Relaxed structures from a DFT study of Ni on Ru's site at the basal ⟨a⟩ edge dislocation in Ru (P63/mmc)

They can include metastable forms and reference structures, such as a clean host or a free molecule. Learned potentials proposed many of the starting structures, and made any amorphous part.

The defect in the dipole's cell (NiRu743), relaxed in PBEsol with the first 500 atoms held:
744
Lattice="41.8698 0 0 0.0729 25.5336 2.3305 0 0 9.3219" pbc="T T T"
Ru 9.901 5.577 0.554
Ru 4.471 1.298 0.74
Ru 15.733 1.311 0.733
Ru 7.262 1.406 0.698
Ru 10.095 1.443 0.69
Ru 12.938 1.419 0.696
Ru 4.173 5.471 0.749
Ru 16.022 5.474 0.738
Ru 7.103 5.578 0.681
Ru 13.245 5.621 0.669
Ru 35.215 0.752 0.82
Ru 37.989 0.869 0.803
Ru 21.319 1.009 0.784
Ru 40.768 1.008 0.784
Ru 1.676 1.15 0.764
Ru 18.534 1.159 0.763
Ru 29.698 4.915 0.788
Ru 32.416 4.92 0.789
Ru 26.981 4.971 0.786
Ru 35.134 4.976 0.785
Ru 24.264 5.072 0.781
Ru 37.849 5.077 0.781
Ru 21.541 5.201 0.775
Ru 40.57 5.202 0.775
Ru 1.43 5.335 0.768
Ru 18.815 5.339 0.767
Ru 8.628 3.496 1.405
Ru 11.547 3.532 1.365
Ru 0.19 3.17 1.537
Ru 20.036 3.173 1.536
Ru 2.963 3.311 1.514
Ru 17.249 3.324 1.504
Ru 5.788 3.47 1.456
Ru 14.428 3.473 1.461
Ru 31.063 7.032 1.546
Ru 25.691 7.139 1.548
Ru 33.751 7.065 1.547
Ru 36.436 7.144 1.549
Ru 38.963 11.541 1.546
Ru 28.304 2.821 1.577
Ru 31.051 2.791 1.58
Ru 33.801 2.825 1.576
Ru 25.554 2.906 1.566
Ru 36.548 2.911 1.566
Ru 22.799 3.031 1.552
Ru 39.3 3.033 1.553
Ru 23.013 7.254 1.551
Ru 39.115 7.257 1.551
Ru 20.35 7.39 1.56
Ru 41.782 7.389 1.557
Ru 2.553 7.53 1.575
Ru 17.712 7.539 1.58
Ru 5.15 7.698 1.622
Ru 15.136 7.723 1.636
Ru 41.578 11.687 1.561
Ru 2.316 11.837 1.58
Ru 17.971 11.848 1.583
Ru 4.92 11.984 1.602
Ru 15.368 11.998 1.605
Ru 7.533 12.089 1.621
Ru 10.146 12.115 1.636
Ru 12.755 12.094 1.623
Ru 41.43 16 1.55
Ru 2.19 16.139 1.56
Ru 4.835 16.262 1.568
Ru 7.493 16.35 1.574
Ru 15.468 16.273 1.569
Ru 10.153 16.38 1.577
Ru 12.812 16.356 1.575
Ru 7.663 7.888 1.708
Ru 12.62 7.874 1.74
Ru 10.159 7.818 1.769
Ru 11.422 5.6 2.842
Ru 8.68 5.588 2.918
Ru 8.665 1.425 3.028
Ru 11.523 1.447 3.008
Ru 14.332 1.374 3.049
Ru 5.598 5.536 3.048
Ru 36.601 0.806 3.144
Ru 39.378 0.937 3.123
Ru 0.287 1.079 3.105
Ru 19.927 1.083 3.104
Ru 3.072 1.224 3.084
Ru 17.135 1.235 3.081
Ru 5.876 1.366 3.051
Ru 28.34 4.937 3.118
Ru 31.057 4.91 3.119
Ru 33.775 4.941 3.117
Ru 25.622 5.018 3.114
Ru 36.492 5.023 3.114
Ru 22.904 5.135 3.109
Ru 39.209 5.138 3.109
Ru 0.062 5.268 3.103
Ru 20.179 5.269 3.102
Ru 2.804 5.402 3.094
Ru 17.424 5.408 3.087
Ru 14.637 5.551 3.055
Ru 36.386 9.271 3.089
Ru 39.031 9.393 3.096
Ru 20.483 9.535 3.108
Ru 41.662 9.532 3.106
Ru 2.405 9.682 3.123
Ru 17.877 9.694 3.126
Ru 38.906 13.695 3.076
Ru 41.514 13.845 3.095
Ru 2.259 13.991 3.11
Ru 18.035 14.002 3.112
Ru 4.883 14.128 3.126
Ru 15.413 14.139 3.127
Ru 7.516 14.218 3.138
Ru 12.781 14.225 3.141
Ru 10.149 14.255 3.145
Ru 41.309 18.143 3.099
Ru 2.106 18.274 3.105
Ru 4.784 18.389 3.108
Ru 15.529 18.399 3.109
Ru 7.47 18.469 3.11
Ru 10.157 18.503 3.111
Ru 12.845 18.476 3.11
Ru 38.25 22.219 3.148
Ru 41.029 22.362 3.119
Ru 1.918 22.499 3.104
Ru 18.419 22.509 3.104
Ru 4.67 22.621 3.091
Ru 15.664 22.633 3.09
Ru 7.418 22.709 3.08
Ru 10.166 22.745 3.076
Ru 12.916 22.717 3.08
Ru 4.992 9.849 3.151
Ru 15.295 9.866 3.158
Ru 7.577 9.971 3.202
Ru 10.145 9.992 3.228
Ru 12.716 9.982 3.209
Ru 10.095 3.496 3.707
Ru 12.965 3.523 3.729
Ru 4.374 3.387 3.818
Ru 15.847 3.402 3.819
Ru 7.219 3.535 3.766
Ru 6.004 24.78 3.836
Ru 14.339 24.794 3.835
Ru 8.776 24.852 3.818
Ru 11.563 24.857 3.816
Ru 29.679 2.797 3.911
Ru 32.426 2.8 3.909
Ru 26.929 2.857 3.902
Ru 35.174 2.863 3.902
Ru 24.178 2.965 3.89
Ru 37.924 2.969 3.89
Ru 21.42 3.101 3.875
Ru 40.679 3.101 3.876
Ru 1.574 3.241 3.858
Ru 18.645 3.248 3.851
Ru 29.719 7.038 3.877
Ru 32.407 7.041 3.877
Ru 27.032 7.095 3.877
Ru 35.094 7.098 3.878
Ru 24.351 7.192 3.88
Ru 37.776 7.198 3.88
Ru 21.679 7.32 3.885
Ru 40.451 7.322 3.884
Ru 1.236 7.458 3.894
Ru 19.028 7.463 3.896
Ru 3.858 7.61 3.922
Ru 16.419 7.627 3.931
Ru 37.652 11.47 3.869
Ru 40.271 11.614 3.884
Ru 1.012 11.762 3.901
Ru 19.273 11.769 3.903
Ru 3.618 11.914 3.922
Ru 16.671 11.926 3.925
Ru 6.225 12.043 3.942
Ru 14.065 12.057 3.946
Ru 40.121 15.926 3.873
Ru 0.873 16.07 3.886
Ru 3.511 16.205 3.895
Ru 16.792 16.215 3.895
Ru 6.163 16.311 3.901
Ru 14.141 16.321 3.902
Ru 8.823 16.374 3.906
Ru 11.482 16.376 3.906
Ru 39.795 20.197 3.889
Ru 0.649 20.329 3.881
Ru 3.369 20.455 3.876
Ru 16.955 20.466 3.876
Ru 6.086 20.557 3.871
Ru 8.803 20.618 3.868
Ru 11.521 20.618 3.868
Ru 14.239 20.567 3.871
Ru 39.541 24.381 3.892
Ru 0.451 24.524 3.873
Ru 19.899 24.53 3.872
Ru 3.228 24.663 3.855
Ru 17.116 24.674 3.852
Ru 6.408 7.809 3.983
Ru 13.884 7.835 4.021
Ru 8.841 12.116 3.961
Ru 11.449 12.112 3.962
Ru 8.9 7.882 4.086
Ru 11.399 7.853 4.086
Ru 10.269 5.571 5.209
Ru 13.051 5.58 5.301
Ru 21.319 1.009 5.445
Ru 40.768 1.008 5.445
Ru 1.677 1.151 5.426
Ru 18.533 1.158 5.423
Ru 4.471 1.296 5.399
Ru 15.732 1.314 5.398
Ru 7.263 1.408 5.362
Ru 10.099 1.441 5.35
Ru 12.938 1.415 5.354
Ru 29.699 4.918 5.45
Ru 32.417 4.917 5.449
Ru 26.981 4.971 5.446
Ru 35.133 4.976 5.447
Ru 24.264 5.072 5.442
Ru 37.85 5.078 5.442
Ru 21.542 5.2 5.436
Ru 40.57 5.203 5.437
Ru 1.424 5.335 5.429
Ru 18.805 5.34 5.428
Ru 4.2 5.466 5.408
Ru 16.055 5.485 5.403
Ru 6.974 5.611 5.356
Ru 37.711 9.328 5.423
Ru 21.794 9.461 5.431
Ru 40.349 9.462 5.431
Ru 1.101 9.605 5.444
Ru 19.177 9.613 5.447
Ru 40.21 13.77 5.416
Ru 0.951 13.918 5.433
Ru 3.57 14.062 5.449
Ru 39.986 18.074 5.423
Ru 0.77 18.21 5.434
Ru 3.444 18.335 5.437
Ru 16.87 18.346 5.438
Ru 6.126 18.435 5.439
Ru 14.188 18.442 5.44
Ru 8.813 18.493 5.441
Ru 11.502 18.498 5.441
Ru 0.54 22.431 5.442
Ru 3.295 22.563 5.428
Ru 17.041 22.574 5.428
Ru 6.044 22.671 5.416
Ru 8.793 22.734 5.408
Ru 11.54 22.739 5.406
Ru 14.29 22.681 5.415
Ru 35.215 0.753 5.481
Ru 37.99 0.869 5.463
Ru 3.703 9.761 5.466
Ru 16.585 9.782 5.469
Ru 6.28 9.925 5.505
Ru 14.003 9.938 5.516
Ru 16.725 14.076 5.45
Ru 6.198 14.183 5.463
Ru 8.833 14.246 5.474
Ru 14.098 14.19 5.466
Ru 11.465 14.251 5.474
Ru 39.644 22.291 5.46
Ru 8.864 9.995 5.552
Ru 11.425 9.997 5.553
Ru 8.654 3.524 6.037
Ru 5.778 3.46 6.131
Ru 11.563 3.492 6.06
Ru 14.411 3.491 6.104
Ru 10.173 24.868 6.145
Ru 28.303 2.821 6.237
Ru 31.052 2.791 6.241
Ru 33.8 2.825 6.238
Ru 25.555 2.905 6.227
Ru 36.549 2.911 6.227
Ru 22.8 3.03 6.213
Ru 39.301 3.033 6.214
Ru 0.189 3.17 6.199
Ru 20.034 3.174 6.195
Ru 2.968 3.313 6.171
Ru 17.253 3.323 6.17
Ru 31.063 7.032 6.207
Ru 25.691 7.139 6.209
Ru 33.75 7.065 6.208
Ru 36.436 7.144 6.209
Ru 23.013 7.254 6.212
Ru 39.115 7.258 6.212
Ru 20.35 7.39 6.219
Ru 41.782 7.389 6.219
Ru 2.556 7.528 6.234
Ru 17.717 7.541 6.242
Ru 38.963 11.541 6.207
Ru 41.578 11.687 6.222
Ru 2.316 11.837 6.241
Ru 17.971 11.849 6.244
Ru 41.43 15.999 6.211
Ru 2.19 16.139 6.221
Ru 4.835 16.262 6.229
Ru 7.493 16.349 6.235
Ru 15.468 16.273 6.23
Ru 10.152 16.38 6.238
Ru 12.812 16.356 6.235
Ru 41.158 20.264 6.215
Ru 2.01 20.394 6.209
Ru 4.727 20.509 6.204
Ru 15.597 20.52 6.204
Ru 7.445 20.594 6.2
Ru 10.162 20.626 6.198
Ru 12.879 20.6 6.2
Ru 38.146 24.308 6.234
Ru 40.931 24.453 6.213
Ru 1.84 24.595 6.194
Ru 18.507 24.604 6.193
Ru 4.617 24.726 6.174
Ru 15.727 24.736 6.174
Ru 7.388 24.823 6.159
Ru 12.949 24.831 6.153
Ru 5.148 7.696 6.282
Ru 15.139 7.734 6.302
Ru 4.92 11.984 6.263
Ru 15.369 11.998 6.266
Ru 7.533 12.088 6.28
Ru 10.145 12.115 6.297
Ru 12.755 12.094 6.286
Ru 10.139 7.82 6.431
Ru 7.669 7.877 6.381
Ru 12.633 7.89 6.387
Ru 8.727 5.606 7.514
Ru 11.46 5.591 7.553
Ru 3.073 1.223 7.745
Ru 17.135 1.237 7.741
Ru 5.872 1.363 7.715
Ru 8.673 1.441 7.674
Ru 11.529 1.432 7.689
Ru 14.325 1.382 7.705
Ru 5.578 5.539 7.727
Ru 14.614 5.551 7.693
Ru 38.906 13.695 7.737
Ru 7.418 22.709 7.742
Ru 10.167 22.744 7.737
Ru 12.915 22.716 7.74
Ru 36.601 0.808 7.803
Ru 39.378 0.937 7.785
Ru 0.286 1.079 7.766
Ru 19.926 1.083 7.765
Ru 28.34 4.937 7.779
Ru 31.057 4.91 7.78
Ru 33.775 4.941 7.779
Ru 25.622 5.018 7.775
Ru 36.492 5.023 7.775
Ru 22.904 5.135 7.77
Ru 39.209 5.138 7.77
Ru 0.06 5.268 7.764
Ru 20.178 5.269 7.763
Ru 2.807 5.401 7.752
Ru 17.427 5.41 7.752
Ru 36.386 9.271 7.75
Ru 39.031 9.393 7.757
Ru 20.483 9.535 7.768
Ru 41.662 9.532 7.768
Ru 2.405 9.682 7.783
Ru 17.878 9.694 7.788
Ru 4.992 9.846 7.812
Ru 15.296 9.871 7.82
Ru 41.515 13.844 7.756
Ru 2.259 13.991 7.771
Ru 18.035 14.002 7.772
Ru 4.883 14.127 7.786
Ru 15.413 14.14 7.789
Ru 7.516 14.219 7.8
Ru 12.781 14.225 7.801
Ru 10.149 14.255 7.806
Ru 41.309 18.143 7.761
Ru 2.105 18.275 7.767
Ru 4.785 18.389 7.769
Ru 15.53 18.399 7.77
Ru 7.469 18.47 7.771
Ru 10.158 18.503 7.772
Ru 12.845 18.476 7.771
Ru 38.255 22.221 7.804
Ru 41.028 22.362 7.781
Ru 1.919 22.499 7.765
Ru 18.419 22.508 7.765
Ru 4.671 22.622 7.751
Ru 15.664 22.633 7.752
Ru 7.572 9.978 7.861
Ru 10.147 9.992 7.889
Ru 12.711 9.979 7.872
Ru 7.233 3.523 8.403
Ru 10.09 3.501 8.373
Ru 12.978 3.547 8.415
Ru 21.419 3.101 8.536
Ru 40.678 3.101 8.538
Ru 1.576 3.241 8.517
Ru 18.647 3.249 8.515
Ru 4.365 3.387 8.488
Ru 15.836 3.402 8.469
Ru 29.719 7.039 8.538
Ru 32.407 7.04 8.538
Ru 27.032 7.094 8.539
Ru 35.094 7.1 8.539
Ru 24.351 7.193 8.541
Ru 37.776 7.197 8.541
Ru 21.679 7.32 8.545
Ru 40.451 7.322 8.545
Ru 37.652 11.469 8.53
Ru 40.271 11.614 8.545
Ru 40.12 15.926 8.534
Ru 0.873 16.071 8.547
Ru 39.789 20.197 8.549
Ru 0.649 20.33 8.542
Ru 3.37 20.455 8.537
Ru 16.956 20.466 8.537
Ru 6.086 20.557 8.532
Ru 8.803 20.615 8.529
Ru 11.521 20.622 8.529
Ru 14.238 20.566 8.532
Ru 0.45 24.524 8.534
Ru 19.899 24.531 8.533
Ru 3.229 24.663 8.515
Ru 17.116 24.675 8.513
Ru 6.003 24.781 8.498
Ru 8.778 24.85 8.479
Ru 14.338 24.793 8.495
Ru 11.565 24.858 8.479
Ru 29.678 2.797 8.571
Ru 32.425 2.8 8.572
Ru 26.929 2.857 8.563
Ru 35.175 2.863 8.563
Ru 24.178 2.964 8.551
Ru 37.923 2.969 8.551
Ru 1.237 7.458 8.554
Ru 19.03 7.463 8.559
Ru 3.858 7.607 8.583
Ru 16.42 7.631 8.595
Ru 1.012 11.762 8.562
Ru 19.273 11.769 8.564
Ru 3.618 11.912 8.583
Ru 16.671 11.928 8.587
Ru 6.224 12.047 8.604
Ru 8.841 12.112 8.62
Ru 11.449 12.118 8.625
Ru 14.064 12.053 8.607
Ru 3.511 16.204 8.556
Ru 16.792 16.216 8.557
Ru 6.163 16.312 8.562
Ru 14.141 16.32 8.564
Ru 8.823 16.373 8.567
Ru 11.483 16.377 8.567
Ru 39.541 24.382 8.554
Ru 6.411 7.811 8.66
Ru 13.888 7.837 8.66
Ru 8.905 7.877 8.739
Ru 11.405 7.865 8.753
Ru 37.71 9.328 10.084
Ru 21.794 9.461 10.093
Ru 40.349 9.461 10.092
Ru 1.102 9.605 10.105
Ru 19.177 9.613 10.107
Ru 3.701 9.763 10.126
Ru 16.581 9.779 10.133
Ru 40.21 13.77 10.077
Ru 0.951 13.918 10.094
Ru 3.57 14.063 10.11
Ru 16.725 14.075 10.112
Ru 6.198 14.181 10.124
Ru 8.833 14.248 10.134
Ru 11.465 14.249 10.136
Ru 14.098 14.192 10.126
Ru 39.985 18.074 10.086
Ru 0.77 18.21 10.094
Ru 3.444 18.335 10.098
Ru 16.87 18.346 10.099
Ru 6.126 18.434 10.101
Ru 14.188 18.444 10.101
Ru 8.813 18.495 10.102
Ru 11.502 18.497 10.102
Ru 39.642 22.291 10.123
Ru 0.54 22.431 10.102
Ru 3.295 22.563 10.089
Ru 17.041 22.575 10.089
Ru 6.044 22.671 10.077
Ru 8.793 22.735 10.068
Ru 11.541 22.739 10.069
Ru 14.289 22.68 10.076
Ru 6.283 9.923 10.167
Ru 14.004 9.938 10.177
Ru 8.863 10.001 10.21
Ru 11.424 9.991 10.218
Ru 4.617 24.724 10.837
Ru 15.725 24.739 10.833
Ru 7.392 24.823 10.816
Ru 12.953 24.833 10.817
Ru 10.167 24.869 10.807
Ru 41.159 20.264 10.876
Ru 2.01 20.394 10.87
Ru 4.728 20.509 10.865
Ru 15.597 20.52 10.865
Ru 7.445 20.593 10.861
Ru 10.162 20.626 10.859
Ru 12.88 20.6 10.861
Ru 38.145 24.309 10.896
Ru 40.932 24.453 10.874
Ru 1.84 24.595 10.855
Ru 18.506 24.604 10.854
Ru 26.88 0.745 0.821
Ru 29.653 0.675 0.837
Ru 32.439 0.682 0.837
Ru 24.103 0.864 0.803
Ru 31.07 15.545 1.431
Ru 28.375 7.059 1.547
Ru 28.439 11.312 1.518
Ru 31.072 11.288 1.513
Ru 33.705 11.315 1.52
Ru 25.809 11.408 1.532
Ru 36.338 11.406 1.532
Ru 23.188 11.54 1.548
Ru 28.519 15.563 1.476
Ru 33.648 15.555 1.459
Ru 25.938 15.68 1.51
Ru 36.227 15.688 1.507
Ru 23.353 15.849 1.537
Ru 38.816 15.85 1.535
Ru 20.576 11.692 1.564
Ru 20.743 16.006 1.553
Ru 18.114 16.15 1.562
Ni 28.59 17.632 2.94
Ru 31.053 17.691 2.9
Ru 33.526 17.661 2.927
Ru 28.466 13.442 3.036
Ru 31.074 13.415 3.029
Ru 33.687 13.448 3.04
Ru 26.135 17.823 3.028
Ru 36.069 17.839 3.038
Ru 25.491 0.8 3.141
Ru 22.711 0.936 3.124
Ru 28.408 9.188 3.083
Ru 31.068 9.154 3.081
Ru 33.728 9.186 3.084
Ru 25.752 9.265 3.089
Ru 23.11 9.391 3.097
Ru 25.855 13.543 3.06
Ru 36.3 13.55 3.056
Ru 23.255 13.695 3.078
Ru 20.648 13.85 3.097
Ru 23.534 18.003 3.079
Ru 38.661 18.003 3.084
Ru 20.876 18.149 3.101
Ru 18.21 18.285 3.107
Ru 23.963 22.217 3.145
Ru 21.185 22.365 3.122
Ru 28.269 0.704 3.162
Ru 31.043 0.664 3.17
Ru 33.828 0.709 3.158
Ru 26.809 22.038 3.211
Ru 35.439 22.073 3.185
Ru 29.641 22.03 3.251
Ru 32.56 22.004 3.279
Ru 29.756 11.282 3.846
Ru 32.388 11.289 3.845
Ru 29.784 15.528 3.766
Ru 32.351 15.543 3.769
Ru 27.233 15.589 3.812
Ru 34.935 15.612 3.812
Ru 27.123 11.347 3.856
Ru 35.023 11.351 3.856
Ru 24.496 11.466 3.87
Ru 21.881 11.615 3.885
Ru 24.65 15.766 3.855
Ru 37.516 15.772 3.852
Ru 22.054 15.931 3.874
Ru 19.431 16.079 3.888
Ru 25.162 20.052 3.912
Ru 37.018 20.068 3.909
Ru 22.416 20.197 3.889
Ru 19.679 20.338 3.882
Ru 25.487 24.222 3.916
Ru 36.745 24.236 3.919
Ru 22.684 24.381 3.894
Ru 28.159 19.906 3.987
Ru 34.255 19.91 3.956
Ru 28.279 24.118 3.959
Ru 31.113 24.086 3.963
Ru 33.951 24.122 3.953
Ru 30.921 19.948 4.098
Ru 29.813 17.677 5.215
Ru 32.316 17.659 5.227
Ru 27.344 17.7 5.315
Ru 34.809 17.723 5.341
Ru 27.08 9.214 5.417
Ru 29.738 9.159 5.412
Ru 32.398 9.161 5.413
Ru 35.057 9.223 5.417
Ru 24.429 9.325 5.423
Ru 29.774 13.42 5.357
Ru 32.379 13.42 5.359
Ru 27.156 13.474 5.378
Ru 34.995 13.491 5.377
Ru 24.553 13.618 5.397
Ru 37.603 13.619 5.396
Ru 21.951 13.772 5.418
Ru 19.343 13.926 5.435
Ru 24.809 17.917 5.396
Ru 37.36 17.923 5.395
Ru 22.2 18.077 5.427
Ru 19.546 18.218 5.434
Ru 19.799 22.438 5.442
Ru 26.88 0.743 5.48
Ru 29.655 0.678 5.498
Ru 32.441 0.68 5.498
Ru 24.103 0.864 5.464
Ru 33.995 21.994 5.547
Ru 25.369 22.136 5.493
Ru 36.843 22.146 5.499
Ru 22.572 22.292 5.464
Ru 28.24 21.993 5.568
Ru 31.115 22.033 5.601
Ru 28.507 15.549 6.115
Ru 31.075 15.544 6.093
Ru 33.642 15.565 6.118
Ru 28.375 7.062 6.208
Ru 28.439 11.316 6.18
Ru 31.072 11.277 6.175
Ru 33.706 11.317 6.18
Ru 25.808 11.4 6.195
Ru 36.338 11.405 6.193
Ru 23.187 11.54 6.208
Ru 20.576 11.693 6.224
Ru 25.929 15.676 6.173
Ru 36.228 15.685 6.167
Ru 23.349 15.848 6.198
Ru 38.816 15.85 6.194
Ru 20.742 16.005 6.213
Ru 18.113 16.15 6.223
Ru 23.793 20.131 6.23
Ru 38.414 20.13 6.224
Ru 21.04 20.269 6.216
Ru 18.316 20.403 6.209
Ru 24.082 24.304 6.234
Ru 21.291 24.456 6.213
Ru 26.569 19.984 6.256
Ru 35.62 19.997 6.269
Ru 29.687 24.08 6.305
Ru 32.549 24.106 6.286
Ru 26.888 24.161 6.264
Ru 35.339 24.166 6.265
Ru 32.523 19.946 6.393
Ru 29.78 19.93 6.467
Ru 31.047 17.716 7.547
Ru 33.55 17.645 7.616
Ru 28.606 17.655 7.581
Ru 28.409 9.182 7.745
Ru 31.067 9.156 7.742
Ru 33.728 9.185 7.745
Ru 28.465 13.446 7.7
Ru 31.074 13.42 7.684
Ru 33.687 13.445 7.699
Ru 25.856 13.545 7.72
Ru 36.3 13.549 7.717
Ru 23.254 13.693 7.74
Ru 26.106 17.823 7.692
Ru 36.067 17.835 7.693
Ru 23.52 18.003 7.744
Ru 38.667 18.001 7.743
Ru 28.265 0.703 7.82
Ru 31.049 0.664 7.83
Ru 33.823 0.709 7.823
Ru 25.493 0.799 7.805
Ru 22.711 0.935 7.785
Ru 25.753 9.267 7.75
Ru 23.11 9.391 7.758
Ru 20.648 13.849 7.758
Ru 20.876 18.149 7.76
Ru 18.209 18.284 7.768
Ru 26.787 22.064 7.848
Ru 23.967 22.216 7.811
Ru 21.182 22.366 7.781
Ru 29.664 21.997 7.944
Ru 32.59 22.037 7.908
Ru 35.431 22.063 7.859
Ru 29.797 15.542 8.432
Ru 32.356 15.53 8.432
Ru 27.123 11.348 8.517
Ru 29.757 11.289 8.506
Ru 32.388 11.288 8.507
Ru 35.023 11.353 8.516
Ru 24.496 11.466 8.531
Ru 21.881 11.615 8.547
Ru 27.222 15.604 8.478
Ru 34.936 15.611 8.474
Ru 24.649 15.765 8.516
Ru 37.519 15.769 8.514
Ru 22.05 15.929 8.536
Ru 19.431 16.079 8.548
Ru 19.679 20.337 8.543
Ru 27.963 19.912 8.633
Ru 34.12 19.955 8.632
Ru 25.196 20.064 8.574
Ru 37.047 20.06 8.568
Ru 22.406 20.2 8.552
Ru 28.28 24.116 8.618
Ru 31.118 24.086 8.625
Ru 33.954 24.126 8.619
Ru 25.484 24.228 8.581
Ru 36.746 24.234 8.577
Ru 22.684 24.38 8.553
Ru 31.336 19.953 8.751
Ru 29.825 17.681 9.881
Ru 32.315 17.658 9.909
Ru 29.77 13.416 10.02
Ru 32.379 13.425 10.023
Ru 27.162 13.489 10.039
Ru 34.997 13.486 10.037
Ru 27.362 17.711 10.01
Ru 34.807 17.722 9.982
Ru 27.08 9.217 10.078
Ru 29.738 9.158 10.074
Ru 32.397 9.164 10.074
Ru 35.058 9.221 10.078
Ru 24.43 9.325 10.085
Ru 24.555 13.615 10.06
Ru 37.603 13.621 10.058
Ru 21.952 13.773 10.08
Ru 19.343 13.927 10.096
Ru 24.816 17.915 10.061
Ru 37.36 17.924 10.058
Ru 22.201 18.077 10.087
Ru 19.546 18.218 10.096
Ru 22.57 22.292 10.123
Ru 19.8 22.438 10.104
Ru 28.234 21.985 10.217
Ru 33.981 22.007 10.234
Ru 25.379 22.137 10.167
Ru 36.851 22.145 10.151
Ru 31.107 22.017 10.264
Ru 26.595 19.984 10.939
Ru 35.64 19.993 10.911
Ru 23.79 20.131 10.887
Ru 38.411 20.131 10.887
Ru 21.042 20.269 10.878
Ru 18.316 20.403 10.87
Ru 29.684 24.102 10.948
Ru 26.892 24.152 10.932
Ru 35.344 24.169 10.925
Ru 24.082 24.303 10.896
Ru 21.291 24.456 10.874
Ru 32.536 24.085 10.963
Ru 29.724 19.928 11.072
Ru 32.474 19.925 11.123
